Relaxed structures from a DFT study of H2O adsorbed on Si(111), with one Cl on each top Si atom

They can include metastable forms and reference structures, such as a clean host or a free molecule. Learned potentials proposed many of the starting structures, and made any amorphous part.

A slab (Cl9H11OSi54), relaxed in r2SCAN+rVV10 with the first 27 atoms held:
75
Lattice="11.531 0 0 -5.7655 9.9862 0 0 0 28" pbc="T T F"
H 1.921 1.11 5
H 5.765 1.11 5
H 9.609 1.11 5
H 0 4.439 5
H 3.843 4.439 5
H 7.687 4.439 5
H -1.922 7.767 5
H 1.921 7.767 5
H 5.765 7.767 5
Si 1.922 1.11 6.495
Si 5.766 1.11 6.495
Si 9.609 1.11 6.495
Si 0 4.438 6.495
Si 3.844 4.438 6.495
Si 7.687 4.438 6.495
Si -1.922 7.767 6.495
Si 1.922 7.767 6.495
Si 5.766 7.767 6.495
Si 0 0 7.28
Si 3.844 0 7.28
Si 7.687 0 7.28
Si -1.922 3.329 7.28
Si 1.922 3.329 7.28
Si 5.766 3.329 7.28
Si -3.844 6.657 7.28
Si 0 6.657 7.28
Si 3.844 6.657 7.28
Si 0 0 9.628
Si 3.844 0 9.629
Si 7.688 0 9.629
Si -1.922 3.329 9.628
Si 1.922 3.328 9.629
Si 5.766 3.328 9.628
Si -3.843 6.658 9.628
Si 0 6.657 9.629
Si 3.844 6.658 9.628
Si 0.001 2.219 10.415
Si 3.845 2.219 10.415
Si 7.688 2.219 10.416
Si -1.921 5.547 10.415
Si 1.923 5.547 10.415
Si 5.767 5.548 10.414
Si -3.843 8.876 10.415
Si 0.001 8.876 10.416
Si 3.844 8.876 10.416
Si 0 2.218 12.769
Si 3.844 2.216 12.771
Si 7.689 2.218 12.771
Si -1.922 5.548 12.77
Si 1.92 5.549 12.771
Si 5.769 5.549 12.769
Si -3.843 8.876 12.77
Si 0 8.876 12.771
Si 3.844 8.877 12.771
Si 1.922 1.108 13.54
Si 5.768 1.109 13.543
Si 9.611 1.109 13.544
Si -0.001 4.437 13.54
Si 3.846 4.438 13.531
Si 7.689 4.437 13.542
Si -1.921 7.766 13.543
Si 1.923 7.767 13.542
Si 5.767 7.767 13.542
Cl 1.922 1.107 15.602
Cl 5.765 1.109 15.604
Cl 9.616 1.11 15.603
Cl -0.002 4.436 15.602
Cl 7.691 4.438 15.603
Cl 3.87 4.45 15.603
Cl -1.92 7.766 15.603
Cl 1.924 7.763 15.604
Cl 5.769 7.768 15.603
H 2.026 3.389 17.286
O 1.727 3.196 18.179
H 2.38 3.616 18.745

A slab (Cl9H11OSi54), relaxed in r2SCAN+rVV10 with the first 27 atoms held:
75
Lattice="11.531 0 0 -5.7655 9.9862 0 0 0 28" pbc="T T F"
H 1.921 1.11 5
H 5.765 1.11 5
H 9.609 1.11 5
H 0 4.439 5
H 3.843 4.439 5
H 7.687 4.439 5
H -1.922 7.767 5
H 1.921 7.767 5
H 5.765 7.767 5
Si 1.922 1.11 6.495
Si 5.766 1.11 6.495
Si 9.609 1.11 6.495
Si 0 4.438 6.495
Si 3.844 4.438 6.495
Si 7.687 4.438 6.495
Si -1.922 7.767 6.495
Si 1.922 7.767 6.495
Si 5.766 7.767 6.495
Si 0 0 7.28
Si 3.844 0 7.28
Si 7.687 0 7.28
Si -1.922 3.329 7.28
Si 1.922 3.329 7.28
Si 5.766 3.329 7.28
Si -3.844 6.657 7.28
Si 0 6.657 7.28
Si 3.844 6.657 7.28
Si 0 -0.001 9.628
Si 3.844 -0.001 9.629
Si 7.688 -0.001 9.629
Si -1.922 3.328 9.628
Si 1.922 3.329 9.628
Si 5.766 3.328 9.629
Si -3.843 6.657 9.628
Si 0 6.657 9.628
Si 3.844 6.657 9.628
Si 0 2.218 10.414
Si 3.844 2.219 10.415
Si 7.688 2.218 10.416
Si -1.921 5.547 10.415
Si 1.922 5.547 10.415
Si 5.766 5.547 10.414
Si -3.843 8.876 10.414
Si 0.001 8.876 10.416
Si 3.844 8.876 10.416
Si -0.001 2.219 12.769
Si 3.846 2.218 12.771
Si 7.689 2.218 12.771
Si -1.922 5.547 12.77
Si 1.921 5.549 12.769
Si 5.768 5.548 12.769
Si -3.843 8.873 12.769
Si 0.001 8.875 12.771
Si 3.844 8.876 12.771
Si 1.922 1.107 13.533
Si 5.768 1.108 13.541
Si 9.611 1.108 13.544
Si 0.001 4.438 13.54
Si 3.845 4.439 13.535
Si 7.689 4.437 13.542
Si -1.92 7.766 13.542
Si 1.924 7.766 13.544
Si 5.766 7.766 13.542
Cl 1.912 1.094 15.601
Cl 5.766 1.109 15.604
Cl 9.616 1.111 15.604
Cl -0.004 4.44 15.602
Cl 3.846 4.45 15.602
Cl 7.689 4.437 15.603
Cl -1.92 7.765 15.603
Cl 1.923 7.76 15.604
Cl 5.767 7.765 15.602
H 1.928 3.291 17.268
O 1.741 3.41 18.204
H 2.455 2.947 18.65

A slab (Cl9H11OSi54), relaxed in r2SCAN+rVV10 with the first 27 atoms held:
75
Lattice="11.531 0 0 -5.7655 9.9862 0 0 0 28" pbc="T T F"
H 1.921 1.11 5
H 5.765 1.11 5
H 9.609 1.11 5
H 0 4.439 5
H 3.843 4.439 5
H 7.687 4.439 5
H -1.922 7.767 5
H 1.921 7.767 5
H 5.765 7.767 5
Si 1.922 1.11 6.495
Si 5.766 1.11 6.495
Si 9.609 1.11 6.495
Si 0 4.438 6.495
Si 3.844 4.438 6.495
Si 7.687 4.438 6.495
Si -1.922 7.767 6.495
Si 1.922 7.767 6.495
Si 5.766 7.767 6.495
Si 0 0 7.28
Si 3.844 0 7.28
Si 7.687 0 7.28
Si -1.922 3.329 7.28
Si 1.922 3.329 7.28
Si 5.766 3.329 7.28
Si -3.844 6.657 7.28
Si 0 6.657 7.28
Si 3.844 6.657 7.28
Si 0 0 9.628
Si 3.844 0 9.628
Si -1.921 3.328 9.628
Si 1.923 3.328 9.629
Si 5.766 3.328 9.629
Si -3.843 6.657 9.628
Si 0.001 6.657 9.629
Si 3.844 6.657 9.629
Si 1.923 9.985 9.628
Si 0.001 2.218 10.416
Si 3.845 2.218 10.416
Si 7.689 2.218 10.414
Si -1.921 5.547 10.415
Si 1.923 5.547 10.416
Si 5.767 5.547 10.415
Si -3.843 8.876 10.414
Si 0.001 8.876 10.415
Si 3.845 8.876 10.415
Si 0.002 2.218 12.771
Si 3.844 2.218 12.771
Si 7.689 2.216 12.769
Si -1.918 5.548 12.771
Si 1.924 5.547 12.772
Si 5.764 5.549 12.77
Si -3.843 8.877 12.769
Si 0.003 8.876 12.77
Si 3.845 8.876 12.77
Si 1.924 1.108 13.544
Si 5.766 1.109 13.542
Si 9.612 1.108 13.542
Si 0.003 4.436 13.542
Si 3.845 4.436 13.544
Si 7.688 4.437 13.531
Si -1.92 7.768 13.537
Si 1.924 7.766 13.543
Si 5.767 7.767 13.542
Cl 1.924 1.102 15.604
Cl 5.768 1.106 15.603
Cl 9.612 1.106 15.603
Cl 0.001 4.437 15.604
Cl 3.851 4.439 15.604
Cl 7.683 4.415 15.602
Cl -1.923 7.772 15.601
Cl 1.925 7.765 15.603
Cl 5.769 7.765 15.603
H 7.704 6.551 17.291
O -3.925 6.836 18.204
H -3.482 6.155 18.716

A slab (Cl9H11OSi54), relaxed in r2SCAN+rVV10 with the first 27 atoms held:
75
Lattice="11.531 0 0 -5.7655 9.9862 0 0 0 28" pbc="T T F"
H 1.921 1.11 5
H 5.765 1.11 5
H 9.609 1.11 5
H 0 4.439 5
H 3.843 4.439 5
H 7.687 4.439 5
H -1.922 7.767 5
H 1.921 7.767 5
H 5.765 7.767 5
Si 1.922 1.11 6.495
Si 5.766 1.11 6.495
Si 9.609 1.11 6.495
Si 0 4.438 6.495
Si 3.844 4.438 6.495
Si 7.687 4.438 6.495
Si -1.922 7.767 6.495
Si 1.922 7.767 6.495
Si 5.766 7.767 6.495
Si 0 0 7.28
Si 3.844 0 7.28
Si 7.687 0 7.28
Si -1.922 3.329 7.28
Si 1.922 3.329 7.28
Si 5.766 3.329 7.28
Si -3.844 6.657 7.28
Si 0 6.657 7.28
Si 3.844 6.657 7.28
Si 0 0 9.628
Si 3.844 -0.001 9.628
Si 7.687 0 9.629
Si -1.922 3.329 9.628
Si 1.922 3.328 9.628
Si 5.766 3.328 9.628
Si -3.844 6.657 9.629
Si -0.001 6.658 9.629
Si 3.844 6.657 9.629
Si 0 2.219 10.415
Si 3.844 2.218 10.413
Si 7.688 2.219 10.415
Si -1.921 5.547 10.415
Si 1.922 5.548 10.414
Si 5.766 5.547 10.415
Si -3.843 8.876 10.414
Si 0.001 8.876 10.417
Si 3.844 8.876 10.415
Si 0 2.219 12.77
Si 3.845 2.216 12.768
Si 7.688 2.219 12.771
Si -1.922 5.548 12.771
Si 1.919 5.549 12.769
Si 5.768 5.548 12.771
Si -3.842 8.877 12.769
Si 0 8.877 12.772
Si 3.844 8.878 12.77
Si 1.922 1.109 13.541
Si 5.767 1.11 13.543
Si 9.61 1.11 13.542
Si -0.001 4.437 13.541
Si 3.844 4.437 13.531
Si 7.689 4.438 13.543
Si -1.921 7.766 13.544
Si 1.923 7.767 13.541
Si 5.767 7.768 13.538
Cl 1.923 1.106 15.602
Cl 5.768 1.115 15.603
Cl 9.611 1.109 15.602
Cl -0.001 4.437 15.602
Cl 3.83 4.419 15.601
Cl 7.687 4.439 15.604
Cl -1.924 7.764 15.603
Cl 1.927 7.765 15.603
Cl 5.779 7.766 15.602
H 5.664 5.497 17.309
O 5.938 5.54 18.23
H 5.122 5.682 18.716

A slab (Cl9H11OSi54), relaxed in r2SCAN+rVV10 with the first 27 atoms held:
75
Lattice="11.531 0 0 -5.7655 9.9862 0 0 0 28" pbc="T T F"
H 1.921 1.11 5
H 5.765 1.11 5
H 9.609 1.11 5
H 0 4.439 5
H 3.843 4.439 5
H 7.687 4.439 5
H -1.922 7.767 5
H 1.921 7.767 5
H 5.765 7.767 5
Si 1.922 1.11 6.495
Si 5.766 1.11 6.495
Si 9.609 1.11 6.495
Si 0 4.438 6.495
Si 3.844 4.438 6.495
Si 7.687 4.438 6.495
Si -1.922 7.767 6.495
Si 1.922 7.767 6.495
Si 5.766 7.767 6.495
Si 0 0 7.28
Si 3.844 0 7.28
Si 7.687 0 7.28
Si -1.922 3.329 7.28
Si 1.922 3.329 7.28
Si 5.766 3.329 7.28
Si -3.844 6.657 7.28
Si 0 6.657 7.28
Si 3.844 6.657 7.28
Si 0 -0.001 9.628
Si 3.844 0 9.629
Si 7.688 0 9.629
Si -1.922 3.328 9.628
Si 1.922 3.328 9.628
Si 5.766 3.328 9.629
Si -3.843 6.658 9.628
Si 0 6.657 9.629
Si 3.844 6.657 9.629
Si 0 2.218 10.414
Si 3.845 2.219 10.415
Si 7.688 2.218 10.416
Si -1.921 5.547 10.415
Si 1.923 5.547 10.415
Si 5.767 5.548 10.414
Si -3.843 8.876 10.415
Si 0.001 8.876 10.416
Si 3.844 8.876 10.416
Si -0.001 2.218 12.768
Si 3.843 2.215 12.77
Si 7.688 2.218 12.771
Si -1.923 5.548 12.769
Si 1.919 5.549 12.77
Si 5.768 5.548 12.769
Si -3.843 8.875 12.77
Si 0 8.876 12.771
Si 3.844 8.877 12.771
Si 1.921 1.108 13.541
Si 5.767 1.109 13.543
Si 9.61 1.109 13.544
Si -0.002 4.436 13.539
Si 3.844 4.437 13.53
Si 7.689 4.436 13.541
Si -1.921 7.766 13.542
Si 1.923 7.767 13.542
Si 5.766 7.767 13.541
Cl 1.921 1.108 15.602
Cl 5.764 1.109 15.604
Cl 9.616 1.111 15.603
Cl -0.002 4.431 15.601
Cl 3.867 4.446 15.602
Cl 7.693 4.437 15.602
Cl -1.92 7.765 15.603
Cl 1.923 7.762 15.604
Cl 5.769 7.768 15.603
H 2.017 3.382 17.289
O 1.761 3.159 18.189
H 2.254 3.775 18.738
